Relaxed crystal structures

ZnSiO2 (R-3m), relaxed in r2SCAN:
{"group": "R-3m", "cell": {"a": 2.651, "c": 49.261}, "sites": [["Zn", "6c", 0, 0, 0.1415], ["Si", "6c", 0, 0, 0.2848], ["O", "6c", 0, 0, 0.067], ["O", "6c", 0, 0, 0.3634]]}

ZnSiO2 (P-6m2), relaxed in r2SCAN:
{"group": "P-6m2", "cell": {"a": 5.226, "c": 11.533}, "sites": [["Zn", "1c", "1/3", "2/3", 0], ["Zn", "3j", 0.8334, 0.1666, 0], ["Si", "2h", "1/3", "2/3", 0.3602], ["Si", "2i", "2/3", "1/3", 0.3602], ["O", "1d", "1/3", "2/3", 0.5], ["O", "1f", "2/3", "1/3", 0.5], ["O", "6n", 0.5, 0.5, 0.3128]]}

ZnSiO2 (Ima2), relaxed in r2SCAN:
{"group": "Ima2", "cell": {"a": 5.235, "b": 10.692, "c": 8.458}, "sites": [["Si", "4b", 0.25, 0.0845, 0], ["O", "4a", 0, 0, 0.0416], ["Zn", "4b", 0.25, 0.2476, 0.1789], ["O", "4b", 0.25, 0.1284, 0.8193]]}

ZnSiO2 (P-6m2), relaxed in r2SCAN:
{"group": "P-6m2", "cell": {"a": 5.257, "c": 51.15}, "sites": [["Zn", "1c", "1/3", "2/3", 0], ["Zn", "3j", 0.8333, 0.1667, 0], ["Zn", "2i", "2/3", "1/3", 0.0453], ["Zn", "6n", 0.1666, 0.8334, 0.0453], ["Zn", "2h", "1/3", "2/3", 0.0924], ["Zn", "6n", 0.8334, 0.1666, 0.0928], ["O", "6n", 0.5, 0.5, 0.1645], ["Si", "2h", "1/3", "2/3", 0.1751], ["Si", "2i", "2/3", "1/3", 0.175], ["O", "2h", "1/3", "2/3", 0.2066], ["O", "2i", "2/3", "1/3", 0.2065], ["Si", "2h", "1/3", "2/3", 0.2381], ["Si", "2i", "2/3", "1/3", 0.2381], ["O", "6n", 0.5, 0.5, 0.2486], ["O", "6n", 0.8333, 0.1667, 0.3113], ["Si", "2g", 0, 0, 0.3218], ["Si", "2i", "2/3", "1/3", 0.3218], ["O", "2g", 0, 0, 0.3533], ["O", "2i", "2/3", "1/3", 0.3533], ["Si", "2g", 0, 0, 0.3848], ["Si", "2i", "2/3", "1/3", 0.3848], ["O", "6n", 0.8333, 0.1667, 0.3953], ["O", "6n", 0.5, 0.5, 0.458], ["Si", "2h", "1/3", "2/3", 0.4685], ["Si", "2i", "2/3", "1/3", 0.4685], ["O", "1d", "1/3", "2/3", 0.5], ["O", "1f", "2/3", "1/3", 0.5]]}

ZnSiO2 (P1), relaxed in r2SCAN:
{"group": "P1", "cell": {"a": 5.071, "b": 5.068, "c": 55.096, "alpha": 86.96, "beta": 91.4, "gamma": 121.27}, "sites": [["Zn", "1a", 0.667, 0.333, 0], ["Zn", "1a", 0.1779, 0.3521, 0.0004], ["Zn", "1a", 0.6618, 0.8513, -0.0155], ["Zn", "1a", 0.1808, 0.8496, -0.0148], ["Zn", "1a", 0.4268, 0.8269, 0.0477], ["Zn", "1a", 0.9205, 0.8284, 0.0287], ["Zn", "1a", 0.421, 0.3227, 0.0456], ["Zn", "1a", 0.9266, 0.3272, 0.0448], ["Zn", "1a", 0.789, 0.4857, 0.1028], ["Zn", "1a", 0.2779, 0.4796, 0.0889], ["Zn", "1a", 0.7814, 0.9813, 0.0892], ["Zn", "1a", 0.2835, 0.9864, 0.0897], ["Zn", "1a", 0.3215, 0.7268, 0.1337], ["Zn", "1a", 0.82, 0.7153, 0.1497], ["Zn", "1a", 0.3161, 0.2254, 0.1343], ["Zn", "1a", 0.819, 0.2187, 0.1463], ["Zn", "1a", 0.808, 0.4452, 0.1955], ["Zn", "1a", 0.3092, 0.4514, 0.1831], ["Zn", "1a", 0.8101, 0.9499, 0.1922], ["Zn", "1a", 0.3136, 0.9536, 0.1828], ["Si", "1a", 0.1928, 0.2065, 0.258], ["Si", "1a", 0.8661, 0.5443, 0.2378], ["O", "1a", 1.1049, 1.1031, 0.2862], ["O", "1a", 1.1257, 0.4771, 0.2496], ["O", "1a", 0.5539, 0.3328, 0.254], ["O", "1a", 0.984, 0.9084, 0.2418], ["Si", "1a", 0.522, 0.8492, 0.3328], ["Si", "1a", 0.1935, 0.1893, 0.3142], ["O", "1a", 0.4179, 0.7434, 0.3607], ["O", "1a", 0.4527, 1.1141, 0.3234], ["O", "1a", 0.8877, 0.9858, 0.3306], ["O", "1a", 0.329, 0.5537, 0.3163], ["Si", "1a", 0.8337, 0.4893, 0.4073], ["Si", "1a", 0.5054, 0.8295, 0.3887], ["O", "1a", 0.73, 0.3829, 0.4353], ["O", "1a", 0.7645, 0.7545, 0.3981], ["O", "1a", 0.1993, 0.6258, 0.4051], ["O", "1a", 0.6404, 0.194, 0.3908], ["Si", "1a", 0.1458, 0.1287, 0.4819], ["Si", "1a", 0.8175, 0.4689, 0.4633], ["O", "1a", 1.0422, 1.0226, 0.5098], ["O", "1a", 1.0766, 0.394, 0.4726], ["O", "1a", 0.5114, 0.2651, 0.4797], ["O", "1a", 0.9525, 0.8334, 0.4654], ["Si", "1a", 0.4582, 0.7685, 0.5564], ["Si", "1a", 0.1298, 0.1087, 0.5378], ["O", "1a", 0.3545, 0.6623, 0.5844], ["O", "1a", 0.3889, 1.0338, 0.5472], ["O", "1a", 0.8238, 0.905, 0.5543], ["O", "1a", 0.2649, 0.4732, 0.54], ["Si", "1a", 0.7703, 0.4082, 0.631], ["Si", "1a", 0.442, 0.7484, 0.6124], ["O", "1a", 0.6667, 0.3021, 0.659], ["O", "1a", 0.7011, 0.6735, 0.6217], ["O", "1a", 0.1359, 0.5446, 0.6288], ["O", "1a", 0.5769, 0.1129, 0.6145], ["Si", "1a", 0.0827, 0.0481, 0.7055], ["Si", "1a", 0.7543, 0.3883, 0.6869], ["O", "1a", 0.979, 0.9418, 0.7335], ["O", "1a", 1.0134, 0.3133, 0.6963], ["O", "1a", 0.4483, 0.1846, 0.7034], ["O", "1a", 0.8894, 0.7528, 0.6891], ["Si", "1a", 0.3948, 0.6877, 0.7801], ["Si", "1a", 0.0665, 0.0279, 0.7615], ["O", "1a", 0.2912, 0.5815, 0.8081], ["O", "1a", 0.3255, 0.953, 0.7708], ["O", "1a", 0.7603, 0.8241, 0.7779], ["O", "1a", 0.2014, 0.3924, 0.7636], ["Si", "1a", 0.7077, 0.3277, 0.8546], ["Si", "1a", 0.3793, 0.6678, 0.836], ["O", "1a", 0.6036, 0.221, 0.8826], ["O", "1a", 0.6384, 0.5928, 0.8454], ["O", "1a", 0.0734, 0.4644, 0.8525], ["O", "1a", 0.5147, 0.0325, 0.8381], ["Si", "1a", 0.0113, -0.0343, 0.9295], ["Si", "1a", 0.6858, 0.309, 0.9106], ["O", "1a", 0.9221, 0.8617, 0.9577], ["O", "1a", 0.9421, 0.2333, 0.9206], ["O", "1a", 0.3778, 0.1037, 0.9268], ["O", "1a", 0.8189, 0.6737, 0.9125]]}

ZnSiO2 (P1), relaxed in r2SCAN:
{"group": "P1", "cell": {"a": 5.071, "b": 5.098, "c": 50.741, "alpha": 90.02, "beta": 85.71, "gamma": 119.83}, "sites": [["Zn", "1a", 0.667, 0.333, 0.004], ["Zn", "1a", 0.1669, 0.333, 0.0041], ["Zn", "1a", 0.6667, 0.8328, 0.0043], ["Zn", "1a", 0.1673, 0.8331, 0.0038], ["Zn", "1a", 0.2828, 0.6403, 0.0543], ["Zn", "1a", 0.7831, 0.6403, 0.0542], ["Zn", "1a", 0.2829, 0.1401, 0.0542], ["Zn", "1a", 0.7831, 0.1404, 0.0542], ["Zn", "1a", 0.5666, 0.2833, 0.1048], ["Zn", "1a", 0.0666, 0.2833, 0.1048], ["Zn", "1a", 0.5666, 0.7833, 0.1048], ["Zn", "1a", 0.0664, 0.7832, 0.1051], ["Zn", "1a", 0.1824, 0.5908, 0.1554], ["Zn", "1a", 0.6822, 0.5907, 0.1556], ["Zn", "1a", 0.1822, 0.0908, 0.1555], ["Zn", "1a", 0.6824, 0.0908, 0.1555], ["Zn", "1a", 0.4669, 0.2346, 0.2054], ["Zn", "1a", -0.0336, 0.2342, 0.2059], ["Zn", "1a", 0.4665, 0.7344, 0.2056], ["Zn", "1a", -0.0334, 0.7344, 0.2057], ["O", "1a", 0.3302, 0.7061, 0.2764], ["O", "1a", 0.4764, 0.2795, 0.2794], ["O", "1a", -0.0936, 0.1372, 0.2742], ["Si", "1a", 0.5651, 1.029, 0.2872], ["Si", "1a", 1.2177, 0.3663, 0.2871], ["O", "1a", 0.5613, 0.9985, 0.3192], ["O", "1a", 1.1475, 0.3449, 0.3191], ["Si", "1a", 0.8324, 0.1921, 0.3382], ["O", "1a", 0.7643, 0.4412, 0.3514], ["O", "1a", 0.8591, 0.9892, 0.3609], ["Si", "1a", 0.8012, 0.6755, 0.3741], ["O", "1a", 1.0879, 0.7335, 0.3901], ["O", "1a", 0.4918, 0.5424, 0.3936], ["Si", "1a", 0.2425, 0.6071, 0.4095], ["O", "1a", 0.9848, 0.289, 0.4236], ["O", "1a", 0.4023, 0.861, 0.431], ["Si", "1a", 0.6969, 0.1032, 0.4451], ["O", "1a", 0.6183, 0.3398, 0.4599], ["O", "1a", 0.783, 0.9218, 0.4658], ["Si", "1a", 0.7052, 0.6074, 0.4805], ["O", "1a", 1.0038, 0.6653, 0.4946], ["O", "1a", 0.4164, 0.502, 0.5021], ["Si", "1a", 0.1539, 0.5587, 0.5161], ["O", "1a", 0.8934, 0.2447, 0.5307], ["O", "1a", 0.3034, 0.8238, 0.5369], ["Si", "1a", 0.5976, 0.0605, 0.5516], ["O", "1a", 0.5185, 0.2979, 0.5661], ["O", "1a", 0.6759, 0.8758, 0.5725], ["Si", "1a", 0.6007, 0.5614, 0.587], ["O", "1a", 0.8986, 0.619, 0.6012], ["O", "1a", 0.3098, 0.4524, 0.6084], ["Si", "1a", 0.0484, 0.51, 0.6226], ["O", "1a", 0.7874, 0.1956, 0.6371], ["O", "1a", 0.1984, 0.7735, 0.6435], ["Si", "1a", 0.493, 0.011, 0.6581], ["O", "1a", 0.4135, 0.2478, 0.6727], ["O", "1a", 0.5733, 0.8269, 0.6789], ["Si", "1a", 0.4981, 0.5128, 0.6935], ["O", "1a", 0.7965, 0.5694, 0.7075], ["O", "1a", 0.2094, 0.4063, 0.7151], ["Si", "1a", -0.0527, 0.464, 0.7291], ["O", "1a", 0.6884, 0.1495, 0.7438], ["O", "1a", 0.0969, 0.7315, 0.7497], ["Si", "1a", 0.3902, -0.0319, 0.7645], ["O", "1a", 0.317, 0.2105, 0.7787], ["O", "1a", 0.46, 0.7822, 0.786], ["Si", "1a", 0.3775, 0.4641, 0.8001], ["O", "1a", 0.6668, 0.5289, 0.8161], ["O", "1a", 0.0664, 0.3373, 0.8194], ["Si", "1a", -0.186, 0.3944, 0.8355], ["O", "1a", 0.5382, 0.08, 0.8486], ["O", "1a", -0.0222, 0.627, 0.8583], ["Si", "1a", 0.2755, -0.1227, 0.8714], ["O", "1a", 0.1699, 0.0712, 0.8904], ["O", "1a", 0.4106, 0.7257, 0.8905], ["Si", "1a", 0.0955, 0.0411, 0.9224], ["Si", "1a", 0.4109, 0.704, 0.9224], ["O", "1a", 0.3092, -0.0671, 0.9354], ["O", "1a", 0.1674, 0.3641, 0.9332], ["O", "1a", 0.7446, 0.7907, 0.9303]]}

ZnSiO2 (P-3), relaxed in r2SCAN:
{"group": "P-3", "cell": {"a": 5.233, "c": 41.129}, "sites": [["Zn", "2d", "1/3", "2/3", 0.0286], ["Zn", "2d", "1/3", "2/3", 0.912], ["Zn", "6g", 0.1667, 0.3333, 0.9713], ["Zn", "6g", 0.1667, 0.3334, 0.0881], ["Si", "2c", 0, 0, 0.187], ["Si", "2c", 0, 0, 0.2654], ["Si", "2c", 0, 0, 0.3695], ["Si", "2c", 0, 0, 0.4479], ["Si", "2d", "1/3", "2/3", 0.1871], ["Si", "2d", "1/3", "2/3", 0.2655], ["Si", "2d", "1/3", "2/3", 0.5521], ["Si", "2d", "1/3", "2/3", 0.6305], ["O", "2c", 0, 0, 0.2262], ["O", "2c", 0, 0, 0.4087], ["O", "2d", "1/3", "2/3", 0.2263], ["O", "2d", "1/3", "2/3", 0.5913], ["O", "6g", 0.1377, 0.3332, 0.2785], ["O", "6g", 0.1377, 0.3333, 0.6436], ["O", "6g", 0.1379, 0.3334, 0.174], ["O", "6g", 0.1377, 0.3333, 0.5391]]}
